Relaxed crystal structures

InGaSe3 (P31c), relaxed in r2SCAN+rVV10:
{"group": "P31c", "cell": {"a": 10.354, "c": 19.786}, "sites": [["Se", "2b", "1/3", "2/3", 0], ["Se", "6c", 0.7611, 0.9498, 0.0031], ["Se", "6c", 0.4762, 0.0967, 0.0013], ["In", "2b", "1/3", "2/3", 0.5717], ["In", "6c", 0.2395, 0.0495, 0.0728], ["In", "6c", 0.5221, 0.9042, 0.071], ["Se", "2a", 0, 0, 0.1572], ["Se", "6c", 0.2867, 0.857, 0.1569], ["Se", "6c", 0.7128, 0.1422, 0.1573], ["Ga", "2a", 0, 0, 0.275], ["Ga", "6c", 0.2883, 0.8579, 0.275], ["Ga", "6c", 0.714, 0.1429, 0.2755], ["Se", "2b", "1/3", "2/3", 0.3292], ["Se", "6c", 0.7604, 0.9498, 0.3272], ["Se", "6c", 0.4764, 0.096, 0.329]]}

GaCrSe3 (R3m), relaxed in r2SCAN+rVV10:
{"group": "R3m", "cell": {"a": 3.756, "c": 27.34}, "sites": [["Se", "3a", 0, 0, 0], ["Cr", "3a", 0, 0, 0.7143], ["Se", "3a", 0, 0, 0.4307], ["Ga", "3a", 0, 0, 0.5167], ["Se", "3a", 0, 0, 0.2237]]}

InGaSe3 (P3m1), relaxed in r2SCAN+rVV10:
{"group": "P3m1", "cell": {"a": 3.923, "c": 9.493}, "sites": [["Se", "1a", 0, 0, 0], ["In", "1b", "1/3", "2/3", 0.1459], ["Se", "1c", "2/3", "1/3", 0.3221], ["Ga", "1c", "2/3", "1/3", 0.5691], ["Se", "1b", "1/3", "2/3", 0.6782]]}

In10Ga4Se21 (P31c), relaxed in r2SCAN+rVV10:
{"group": "P31c", "cell": {"a": 10.487, "c": 20.02}, "sites": [["Se", "2b", "1/3", "2/3", 0], ["Se", "6c", 0.7644, 0.953, 0.0069], ["Se", "6c", 0.4773, 0.0993, 0.0052], ["In", "2b", "1/3", "2/3", 0.5769], ["In", "6c", 0.2397, 0.0477, 0.0757], ["In", "6c", 0.5219, 0.9036, 0.0697], ["Se", "2a", 0, 0, 0.1587], ["Se", "6c", 0.2867, 0.854, 0.1537], ["Se", "6c", 0.713, 0.1417, 0.1592], ["Ga", "2a", 0, 0, 0.2752], ["In", "6c", 0.2831, 0.8573, 0.2798], ["Ga", "6c", 0.7165, 0.1499, 0.2761], ["Se", "2b", "1/3", "2/3", 0.3433], ["Se", "6c", 0.776, 0.9723, 0.3299], ["Se", "6c", 0.488, 0.1071, 0.3325]]}

GaCrSe3 (P31c), relaxed in r2SCAN+rVV10:
{"group": "P31c", "cell": {"a": 9.916, "c": 19.006}, "sites": [["Se", "2b", "1/3", "2/3", 0], ["Se", "6c", 0.7611, 0.9499, 0.0021], ["Se", "6c", 0.4768, 0.0967, 0.0009], ["Cr", "2b", "1/3", "2/3", 0.5701], ["Cr", "6c", 0.2391, 0.049, 0.0702], ["Cr", "6c", 0.5232, 0.9043, 0.0694], ["Se", "2a", 0, 0, 0.1413], ["Se", "6c", 0.2864, 0.8573, 0.1414], ["Se", "6c", 0.7129, 0.1421, 0.1422], ["Ga", "2a", 0, 0, 0.2644], ["Ga", "6c", 0.288, 0.8579, 0.2648], ["Ga", "6c", 0.7138, 0.1429, 0.2656], ["Se", "2b", "1/3", "2/3", 0.3244], ["Se", "6c", 0.7608, 0.95, 0.3226], ["Se", "6c", 0.476, 0.0957, 0.3247]]}
